Relaxed structures from a DFT study of SiHMe3 adsorbed on bare RuAl(110)

They can include metastable forms and reference structures, such as a clean host or a free molecule. Learned potentials proposed many of the starting structures, and made any amorphous part.

A slab (Al32C3H10Ru32Si), relaxed in r2SCAN+rVV10 with the first 32 atoms held:
78
Lattice="11.9071 0 0 -5.9535 8.4196 0 0 0 27" pbc="T T F"
Al 1.488 0 5
Al 4.465 0 5
Al 7.442 0 5
Al 10.419 0 5
Ru 0 2.105 5
Ru 2.977 2.105 5
Ru 5.954 2.105 5
Ru 8.93 2.105 5
Al -1.488 4.21 5
Al 1.488 4.21 5
Al 4.465 4.21 5
Al 7.442 4.21 5
Ru -2.977 6.315 5
Ru 0 6.315 5
Ru 2.977 6.315 5
Ru 5.954 6.315 5
Ru 0 0 7.105
Ru 2.977 0 7.105
Ru 5.954 0 7.105
Ru 8.93 0 7.105
Al -1.488 2.105 7.105
Al 1.488 2.105 7.105
Al 4.465 2.105 7.105
Al 7.442 2.105 7.105
Ru -2.977 4.21 7.105
Ru 0 4.21 7.105
Ru 2.977 4.21 7.105
Ru 5.954 4.21 7.105
Al -4.465 6.315 7.105
Al -1.488 6.315 7.105
Al 1.488 6.315 7.105
Al 4.465 6.315 7.105
Al 4.465 0 9.188
Al 7.442 0.003 9.185
Al 10.419 0 9.188
Ru 0.003 2.108 9.19
Ru 2.974 2.107 9.189
Ru 5.951 2.109 9.189
Ru 8.934 2.11 9.19
Al -1.494 4.21 9.201
Al 1.489 4.21 9.185
Al 4.471 4.209 9.201
Al 7.442 4.209 9.224
Ru -2.975 6.309 9.192
Ru 0.003 6.312 9.189
Ru 2.974 6.312 9.19
Ru 5.951 6.309 9.192
Al -4.465 8.416 9.187
Ru 5.958 0.002 11.285
Ru 8.923 0.002 11.282
Al -1.482 2.096 11.276
Al 1.49 2.097 11.291
Al 4.46 2.099 11.274
Al 7.441 2.115 11.255
Ru -2.953 4.21 11.343
Ru 0.015 4.208 11.279
Ru 2.962 4.21 11.279
Ru 5.93 4.213 11.343
Al -1.479 6.322 11.275
Al 1.488 6.32 11.289
Al 4.456 6.325 11.279
Al 7.443 6.311 11.267
Ru -5.95 8.419 11.282
Ru -2.977 8.419 11.285
H 5.928 3.725 13.367
H 8.952 3.717 13.365
H -2.958 5.344 14.162
H 5.942 5.352 14.163
C -2.948 4.268 14.34
C 5.927 4.277 14.342
H 7.43 1.37 14.413
H -2.001 4.003 14.813
H 4.979 4.017 14.816
Si 7.442 3.689 15.274
C 7.435 1.829 15.407
H 6.551 1.47 15.94
H 8.318 1.462 15.935
H 7.445 4.308 16.631

A slab (Al32C3H10Ru32Si), relaxed in r2SCAN+rVV10 with the first 32 atoms held:
78
Lattice="11.9071 0 0 -5.9535 8.4196 0 0 0 27" pbc="T T F"
Al 1.488 0 5
Al 4.465 0 5
Al 7.442 0 5
Al 10.419 0 5
Ru 0 2.105 5
Ru 2.977 2.105 5
Ru 5.954 2.105 5
Ru 8.93 2.105 5
Al -1.488 4.21 5
Al 1.488 4.21 5
Al 4.465 4.21 5
Al 7.442 4.21 5
Ru -2.977 6.315 5
Ru 0 6.315 5
Ru 2.977 6.315 5
Ru 5.954 6.315 5
Ru 0 0 7.105
Ru 2.977 0 7.105
Ru 5.954 0 7.105
Ru 8.93 0 7.105
Al -1.488 2.105 7.105
Al 1.488 2.105 7.105
Al 4.465 2.105 7.105
Al 7.442 2.105 7.105
Ru -2.977 4.21 7.105
Ru 0 4.21 7.105
Ru 2.977 4.21 7.105
Ru 5.954 4.21 7.105
Al -4.465 6.315 7.105
Al -1.488 6.315 7.105
Al 1.488 6.315 7.105
Al 4.465 6.315 7.105
Al 4.471 0.001 9.204
Al 7.436 0.001 9.203
Ru -0.001 2.105 9.191
Ru 2.966 2.104 9.18
Ru 5.955 2.105 9.186
Ru 8.941 2.106 9.181
Al -1.484 4.214 9.187
Al 1.484 4.214 9.188
Al 4.471 4.209 9.204
Al 7.436 4.21 9.202
Ru -2.977 6.315 9.191
Ru 0.001 6.322 9.198
Ru 2.977 6.314 9.193
Ru 5.953 6.308 9.198
Al -4.469 8.416 9.188
Al 4.469 8.416 9.187
Al 4.449 2.107 11.225
Al 7.46 2.102 11.235
Ru 0.002 -0.001 11.289
Ru 2.957 0.003 11.282
Ru 5.951 0.006 11.346
Ru 8.95 0.001 11.275
Al -1.481 2.104 11.291
Al 1.479 2.107 11.286
Ru -2.959 4.207 11.279
Ru -0.002 4.211 11.289
Ru 2.957 4.208 11.279
Ru 5.954 4.204 11.346
Al -1.49 6.324 11.284
Al 1.488 6.322 11.289
Al 4.466 6.306 11.29
Al 7.443 6.306 11.284
H 5.483 0.453 13.376
H 5.489 3.747 13.383
H 7.156 0.552 14.071
H 7.158 3.642 14.082
C 6.092 0.54 14.312
C 6.093 3.653 14.32
H 3.205 2.094 14.391
H 5.881 4.552 14.904
H -0.073 8.057 14.89
Si 5.535 2.094 15.212
C 3.678 2.092 15.379
H 3.325 1.207 15.912
H 3.322 2.973 15.916
H 6.172 2.091 16.561

A slab (Al32C3H10Ru32Si), relaxed in r2SCAN+rVV10 with the first 32 atoms held:
78
Lattice="11.9071 0 0 -5.9535 8.4196 0 0 0 27" pbc="T T F"
Al 1.488 0 5
Al 4.465 0 5
Al 7.442 0 5
Al 10.419 0 5
Ru 0 2.105 5
Ru 2.977 2.105 5
Ru 5.954 2.105 5
Ru 8.93 2.105 5
Al -1.488 4.21 5
Al 1.488 4.21 5
Al 4.465 4.21 5
Al 7.442 4.21 5
Ru -2.977 6.315 5
Ru 0 6.315 5
Ru 2.977 6.315 5
Ru 5.954 6.315 5
Ru 0 0 7.105
Ru 2.977 0 7.105
Ru 5.954 0 7.105
Ru 8.93 0 7.105
Al -1.488 2.105 7.105
Al 1.488 2.105 7.105
Al 4.465 2.105 7.105
Al 7.442 2.105 7.105
Ru -2.977 4.21 7.105
Ru 0 4.21 7.105
Ru 2.977 4.21 7.105
Ru 5.954 4.21 7.105
Al -4.465 6.315 7.105
Al -1.488 6.315 7.105
Al 1.488 6.315 7.105
Al 4.465 6.315 7.105
Al 1.488 0 9.187
Al 4.465 0.003 9.185
Al 7.442 0 9.187
Ru -0.003 2.108 9.189
Ru 2.974 2.11 9.191
Ru 5.956 2.11 9.192
Ru 8.933 2.108 9.19
Al -1.489 4.21 9.185
Al 1.495 4.209 9.202
Al 4.465 4.209 9.227
Al 7.436 4.21 9.202
Ru -2.974 6.312 9.188
Ru -0.003 6.312 9.189
Ru 2.974 6.308 9.191
Ru 5.956 6.309 9.19
Al 4.465 8.416 9.186
Ru 2.98 0.001 11.284
Ru 5.947 0.001 11.281
Al 1.482 2.099 11.273
Al 4.464 2.113 11.261
Al 7.448 2.096 11.277
Al 10.419 2.096 11.291
Ru -2.962 4.208 11.279
Ru -0.016 4.209 11.279
Ru 2.952 4.212 11.348
Ru 5.978 4.21 11.347
Al -4.455 6.321 11.272
Al -1.49 6.32 11.288
Al 1.477 6.325 11.275
Al 4.466 6.311 11.262
Ru -5.953 8.418 11.284
Ru 2.98 8.418 11.282
H 3.012 3.683 13.378
H 5.91 3.693 13.386
H 2.921 5.371 14.034
H 5.994 5.379 14.047
C 2.944 4.313 14.3
C 5.971 4.32 14.31
H 1.993 4.054 14.768
H 6.919 4.061 14.783
Si 4.455 3.912 15.332
H 4.457 2.453 15.633
H 4.444 5.966 16.71
C 4.446 4.894 16.92
H 3.561 4.668 17.519
H 5.326 4.673 17.527

A slab (Al32C3H10Ru32Si), relaxed in r2SCAN+rVV10 with the first 32 atoms held:
78
Lattice="11.9071 0 0 -5.9535 8.4196 0 0 0 27" pbc="T T F"
Al 1.488 0 5
Al 4.465 0 5
Al 7.442 0 5
Al 10.419 0 5
Ru 0 2.105 5
Ru 2.977 2.105 5
Ru 5.954 2.105 5
Ru 8.93 2.105 5
Al -1.488 4.21 5
Al 1.488 4.21 5
Al 4.465 4.21 5
Al 7.442 4.21 5
Ru -2.977 6.315 5
Ru 0 6.315 5
Ru 2.977 6.315 5
Ru 5.954 6.315 5
Ru 0 0 7.105
Ru 2.977 0 7.105
Ru 5.954 0 7.105
Ru 8.93 0 7.105
Al -1.488 2.105 7.105
Al 1.488 2.105 7.105
Al 4.465 2.105 7.105
Al 7.442 2.105 7.105
Ru -2.977 4.21 7.105
Ru 0 4.21 7.105
Ru 2.977 4.21 7.105
Ru 5.954 4.21 7.105
Al -4.465 6.315 7.105
Al -1.488 6.315 7.105
Al 1.488 6.315 7.105
Al 4.465 6.315 7.105
Al 1.476 -0.001 9.213
Al 4.463 0 9.2
Al 7.45 0.001 9.22
Al 10.424 -0.001 9.222
Ru -0.001 2.1 9.186
Ru 2.974 2.096 9.196
Ru 5.958 2.099 9.2
Ru 8.93 2.093 9.19
Al -1.49 4.216 9.186
Al 1.49 4.204 9.174
Al 4.459 4.204 9.185
Al 7.446 4.215 9.172
Ru -2.977 6.322 9.196
Ru 0.004 6.323 9.201
Ru 2.974 6.327 9.191
Ru 5.953 6.317 9.185
Al -1.497 2.173 11.243
Al 4.458 6.243 11.244
Al 1.459 2.056 11.297
Al 4.47 2.102 11.305
Al 7.47 2.082 11.26
Ru 0.024 4.216 11.267
Ru 2.946 4.187 11.272
Ru 5.977 4.2 11.257
Ru 8.906 4.237 11.271
Al -1.477 6.321 11.304
Al 1.51 6.343 11.262
Al -4.497 6.36 11.298
Ru -2.982 8.418 11.271
Ru 5.945 0.006 11.431
Ru 5.861 8.418 11.383
Ru 9 -0.001 11.539
H 5.526 0.011 13.03
C 4.429 8.414 13.246
H 5.606 8.413 13.214
Si 7.387 0 13.351
H 10.217 0.877 13.867
H 4.258 7.532 13.865
H 7.413 2.439 14.063
H 1.414 5.981 14.063
C 7.412 1.462 14.554
C 1.435 6.958 14.554
H 6.529 1.411 15.199
H 8.293 1.405 15.199
H 0.556 7.026 15.202
H 2.319 6.997 15.196

A slab (Al32C3H10Ru32Si), relaxed in rev-vdW-DF2 with the first 32 atoms held:
78
Lattice="11.9714 0 0 -5.9857 8.465 0 0 0 27.1458" pbc="T T F"
Al 1.496 0 5.027
Al 4.489 0 5.027
Al 7.482 0 5.027
Al 10.475 0 5.027
Ru 0 2.116 5.027
Ru 2.993 2.116 5.027
Ru 5.986 2.116 5.027
Ru 8.978 2.116 5.027
Al -1.496 4.233 5.027
Al 1.496 4.233 5.027
Al 4.489 4.233 5.027
Al 7.482 4.233 5.027
Ru -2.993 6.349 5.027
Ru 0 6.349 5.027
Ru 2.993 6.349 5.027
Ru 5.986 6.349 5.027
Ru 0 0 7.143
Ru 2.993 0 7.143
Ru 5.986 0 7.143
Ru 8.978 0 7.143
Al -1.496 2.116 7.143
Al 1.496 2.116 7.143
Al 4.489 2.116 7.143
Al 7.482 2.116 7.143
Ru -2.993 4.233 7.143
Ru 0 4.233 7.143
Ru 2.993 4.233 7.143
Ru 5.986 4.233 7.143
Al -4.489 6.349 7.143
Al -1.496 6.349 7.143
Al 1.496 6.349 7.143
Al 4.489 6.349 7.143
Al 4.489 0 9.232
Al 7.482 0.002 9.229
Al 10.475 0 9.231
Ru 0.002 2.119 9.24
Ru 2.991 2.118 9.239
Ru 5.983 2.12 9.238
Ru 8.982 2.12 9.239
Al -1.501 4.233 9.24
Al 1.496 4.233 9.228
Al 4.494 4.232 9.24
Ru -2.991 6.346 9.241
Ru 0.002 6.347 9.24
Ru 2.991 6.346 9.24
Ru 5.984 6.345 9.241
Al -4.489 8.464 9.23
Al 7.482 4.232 9.257
Ru 5.989 0 11.328
Ru 8.975 0 11.326
Al 7.482 2.12 11.34
Ru 0.012 4.232 11.322
Ru 2.981 4.231 11.322
Ru -5.983 8.464 11.326
Ru -2.995 8.464 11.328
Al 1.496 2.11 11.373
Al 4.485 2.109 11.36
Al 10.479 2.108 11.362
Ru -2.974 4.23 11.368
Ru 5.967 4.23 11.368
Al 7.482 6.345 11.353
Al -1.492 6.355 11.361
Al 1.497 6.353 11.373
Al 4.484 6.356 11.363
H 5.99 3.969 13.479
H 8.966 3.972 13.479
H 7.483 1.41 14.378
C -2.967 4.343 14.543
C 5.949 4.337 14.543
H -2.936 5.442 14.523
H 5.912 5.435 14.527
H -2.019 3.971 14.959
H 5.003 3.958 14.958
C 7.482 1.801 15.41
Si 7.478 3.677 15.421
H 6.592 1.397 15.916
H 8.372 1.4 15.918
H 7.478 4.18 16.834

A slab (Al32C3H10Ru32Si), relaxed in vdW-DF2 with the first 32 atoms held:
78
Lattice="12.2309 0 0 -6.1155 8.6486 0 0 0 27.7344" pbc="T T F"
Al 1.528 0 5.136
Al 4.586 0 5.136
Al 7.644 0 5.136
Al 10.702 0 5.136
Ru 0 2.162 5.136
Ru 3.058 2.162 5.136
Ru 6.116 2.162 5.136
Ru 9.173 2.162 5.136
Al -1.529 4.324 5.136
Al 1.529 4.324 5.136
Al 4.586 4.324 5.136
Al 7.644 4.324 5.136
Ru -3.058 6.487 5.136
Ru 0 6.487 5.136
Ru 3.058 6.487 5.136
Ru 6.116 6.487 5.136
Ru 0 0 7.298
Ru 3.058 0 7.298
Ru 6.116 0 7.298
Ru 9.173 0 7.298
Al -1.528 2.162 7.298
Al 1.529 2.162 7.298
Al 4.586 2.162 7.298
Al 7.644 2.162 7.298
Ru -3.058 4.324 7.298
Ru 0 4.324 7.298
Ru 3.058 4.324 7.298
Ru 6.116 4.324 7.298
Al -4.586 6.487 7.298
Al -1.528 6.487 7.298
Al 1.529 6.487 7.298
Al 4.586 6.487 7.298
Al 1.529 0 9.43
Al 4.587 0.001 9.432
Al 7.644 0.002 9.43
Al 10.702 0.001 9.431
Ru 0.001 2.164 9.437
Ru 3.057 2.164 9.437
Ru 6.114 2.165 9.436
Ru 9.175 2.165 9.436
Al -1.532 4.325 9.436
Al 1.529 4.325 9.43
Al 4.59 4.325 9.435
Al 7.645 4.325 9.445
Ru -3.057 6.486 9.437
Ru 0.001 6.486 9.438
Ru 3.056 6.486 9.437
Ru 6.114 6.486 9.438
Ru 0.002 0.001 11.579
Ru 3.056 0.001 11.58
Ru 6.117 0 11.581
Ru 9.171 0 11.579
Al -1.526 2.157 11.607
Al 1.529 2.161 11.614
Al 4.584 2.157 11.606
Al 7.644 2.163 11.588
Ru -3.048 4.323 11.6
Ru 0.005 4.325 11.576
Ru 3.052 4.325 11.576
Ru 6.105 4.323 11.599
Al -4.586 6.487 11.597
Al -1.526 6.493 11.607
Al 1.529 6.489 11.616
Al 4.583 6.494 11.606
H 9.176 4.24 14.098
H 6.071 4.333 14.096
H 7.521 1.593 14.796
C -3.047 4.464 15.178
C 6.087 4.58 15.172
H -2.961 5.549 15.286
H 6.094 5.67 15.255
H -2.143 4.01 15.593
H 5.15 4.212 15.598
C 7.532 1.91 15.843
Si 7.607 3.796 15.991
H 8.396 1.44 16.321
H 6.631 1.513 16.318
H 7.619 4.17 17.432

A slab (Al32C3H10Ru32Si), relaxed in rev-vdW-DF2 with the first 32 atoms held:
78
Lattice="11.9714 0 0 -5.9857 8.465 0 0 0 27.1458" pbc="T T F"
Al 1.496 0 5.027
Al 4.489 0 5.027
Al 7.482 0 5.027
Al 10.475 0 5.027
Ru 0 2.116 5.027
Ru 2.993 2.116 5.027
Ru 5.986 2.116 5.027
Ru 8.978 2.116 5.027
Al -1.496 4.233 5.027
Al 1.496 4.233 5.027
Al 4.489 4.233 5.027
Al 7.482 4.233 5.027
Ru -2.993 6.349 5.027
Ru 0 6.349 5.027
Ru 2.993 6.349 5.027
Ru 5.986 6.349 5.027
Ru 0 0 7.143
Ru 2.993 0 7.143
Ru 5.986 0 7.143
Ru 8.978 0 7.143
Al -1.496 2.116 7.143
Al 1.496 2.116 7.143
Al 4.489 2.116 7.143
Al 7.482 2.116 7.143
Ru -2.993 4.233 7.143
Ru 0 4.233 7.143
Ru 2.993 4.233 7.143
Ru 5.986 4.233 7.143
Al -4.489 6.349 7.143
Al -1.496 6.349 7.143
Al 1.496 6.349 7.143
Al 4.489 6.349 7.143
Al 4.494 0 9.244
Ru -0.001 2.11 9.235
Ru 2.991 2.104 9.247
Ru 5.99 2.107 9.247
Ru 8.979 2.103 9.236
Al -1.497 4.24 9.23
Al 1.498 4.227 9.213
Al 4.484 4.226 9.228
Al 7.486 4.238 9.212
Ru -2.993 6.359 9.246
Ru 0.004 6.36 9.248
Ru 2.991 6.363 9.237
Ru 5.985 6.354 9.234
Al 1.479 -0.001 9.261
Al 7.493 0.001 9.274
Al 10.475 0 9.27
Al 7.511 2.098 11.329
Al -1.511 2.195 11.322
Ru 0.031 4.237 11.307
Ru 2.957 4.201 11.312
Ru 6.015 4.224 11.297
Ru 8.948 4.268 11.311
Al 4.476 6.268 11.322
Al 1.522 6.371 11.331
Ru -2.987 8.463 11.313
Ru 11.868 -0.001 11.425
Al 1.465 2.059 11.384
Al 4.501 2.119 11.391
Al -1.479 6.348 11.39
Al -4.524 6.403 11.386
Ru 5.978 0.004 11.483
Ru 9.053 0 11.603
H 5.551 0.007 13.094
C 4.449 8.461 13.319
H 5.632 8.462 13.275
Si 7.431 0 13.42
H 10.269 0.884 13.946
H 4.282 7.571 13.942
H 7.439 2.454 14.118
H 1.425 6.013 14.118
C 7.438 1.475 14.621
C 1.442 6.992 14.622
H 6.543 1.424 15.264
H 8.323 1.426 15.277
H 2.332 7.028 15.272
H 0.553 7.056 15.271

A slab (Al32C3H10Ru32Si), relaxed in vdW-DF2 with the first 32 atoms held:
78
Lattice="12.2309 0 0 -6.1155 8.6486 0 0 0 27.7344" pbc="T T F"
Al 1.528 0 5.136
Al 4.586 0 5.136
Al 7.644 0 5.136
Al 10.702 0 5.136
Ru 0 2.162 5.136
Ru 3.058 2.162 5.136
Ru 6.116 2.162 5.136
Ru 9.173 2.162 5.136
Al -1.529 4.324 5.136
Al 1.529 4.324 5.136
Al 4.586 4.324 5.136
Al 7.644 4.324 5.136
Ru -3.058 6.487 5.136
Ru 0 6.487 5.136
Ru 3.058 6.487 5.136
Ru 6.116 6.487 5.136
Ru 0 0 7.298
Ru 3.058 0 7.298
Ru 6.116 0 7.298
Ru 9.173 0 7.298
Al -1.528 2.162 7.298
Al 1.529 2.162 7.298
Al 4.586 2.162 7.298
Al 7.644 2.162 7.298
Ru -3.058 4.324 7.298
Ru 0 4.324 7.298
Ru 3.058 4.324 7.298
Ru 6.116 4.324 7.298
Al -4.586 6.487 7.298
Al -1.528 6.487 7.298
Al 1.529 6.487 7.298
Al 4.586 6.487 7.298
Al 4.596 0 9.45
Ru 3.056 2.148 9.44
Ru 6.119 2.145 9.441
Ru 9.175 2.138 9.434
Ru -0.002 2.155 9.431
Al -1.529 4.333 9.428
Al 1.53 4.319 9.413
Al 4.582 4.316 9.428
Al 7.648 4.329 9.411
Ru -3.058 6.499 9.44
Ru 0.003 6.505 9.444
Ru 3.057 6.511 9.435
Ru 6.113 6.492 9.429
Al 1.505 -0.001 9.464
Al 7.651 0.001 9.486
Al 10.705 0 9.475
Al 7.682 2.146 11.546
Ru 6.146 4.313 11.547
Al 1.563 6.504 11.548
Al 1.497 2.103 11.622
Al 4.6 2.159 11.627
Al -1.549 2.251 11.552
Ru 0.028 4.332 11.556
Ru 3.025 4.288 11.559
Ru -3.087 4.365 11.558
Al 4.572 6.395 11.552
Al -4.623 6.545 11.624
Al -1.511 6.492 11.627
Ru -3.051 8.646 11.557
Ru 12.123 0.001 11.662
Ru 6.129 0.004 11.758
Ru 3.137 8.647 11.951
H 5.859 0.011 13.456
H 5.666 8.637 13.646
C 4.533 8.641 13.749
Si 7.593 0 13.805
H 4.341 7.753 14.35
H 10.463 0.882 14.351
H 7.562 2.46 14.511
H 1.406 6.19 14.511
C 7.6 1.49 15.013
C 1.469 7.158 15.013
H 8.5 1.465 15.635
H 2.377 7.165 15.623
H 6.734 1.419 15.68
H 0.613 7.246 15.69
